Relaxed structures: P-3m1 Ge2Sb2Te5(0001) on R-3m Bi2Te3(0001)

1 cell of Ge2Sb2Te5(0001) on 1 of Bi2Te3(0001), with [2-1-10] along [1-210]; the film is strained by +3.5% and +3.5% in the plane and −3.4% along its normal. The learned potential PET-MAD placed the film on the substrate, for up to three pairs of terminations. DFT then relaxed up to 6 Å on each side of the interface, with the rest of the substrate held and the rest of the film rigid, and the same atoms of each slab alone.

The interface (6 Bi, 4 Ge, 4 Sb and 19 Te atoms), relaxed in r2SCAN+rVV10:
33
Lattice="4.3932 0 0 -2.1966 3.8046 0 0 0 76.8" pbc="T T F"
Te 0.007 0.005 7.301
Bi 2.203 1.273 9.008
Te 0.003 2.54 11.072
Bi 0 0 13.108
Te 2.197 1.268 14.828
Te 0 2.536 17.84
Bi 0 0 19.559
Te 2.197 1.268 21.597
Bi 0 2.536 23.636
Te 0 0 25.355
Te 2.197 1.268 28.367
Bi 0 2.536 30.086
Te 2.196 3.804 32.136
Bi 2.188 1.279 34.181
Te -0.004 2.542 35.898
Te 0.008 0.116 38.849
Sb 2.157 1.523 40.498
Te 0.015 2.648 42.461
Ge -0.028 0.354 44.099
Te 2.179 1.388 45.777
Ge -0.027 2.898 47.471
Te -0.017 0.146 49.093
Sb 2.174 1.567 51.052
Te -0.017 2.707 52.684
Te -0.021 0.166 55.617
Sb 2.168 1.547 57.253
Te -0.018 2.683 59.207
Ge -0.028 0.354 60.84
Te 2.179 1.388 62.518
Ge -0.027 2.898 64.212
Te -0.015 0.125 65.865
Sb 2.18 1.547 67.829
Te -0.013 2.671 69.468

The strained slab of P-3m1 Ge2Sb2Te5(0001) alone (4 Ge, 4 Sb and 10 Te atoms), relaxed in r2SCAN+rVV10:
18
Lattice="4.3932 0 0 -2.1966 3.8046 0 0 0 44.8" pbc="T T F"
Te 0.033 0.104 7.095
Sb 2.165 1.519 8.736
Te 0.039 2.643 10.696
Ge -0.009 0.355 12.343
Te 2.198 1.389 14.021
Ge -0.008 2.9 15.715
Te 0.001 0.147 17.337
Sb 2.192 1.568 19.296
Te 0.001 2.708 20.927
Te -0.002 0.168 23.861
Sb 2.186 1.548 25.496
Te 0 2.684 27.451
Ge -0.009 0.355 29.083
Te 2.198 1.389 30.761
Ge -0.008 2.9 32.455
Te 0.004 0.126 34.109
Sb 2.199 1.549 36.073
Te 0.005 2.672 37.712
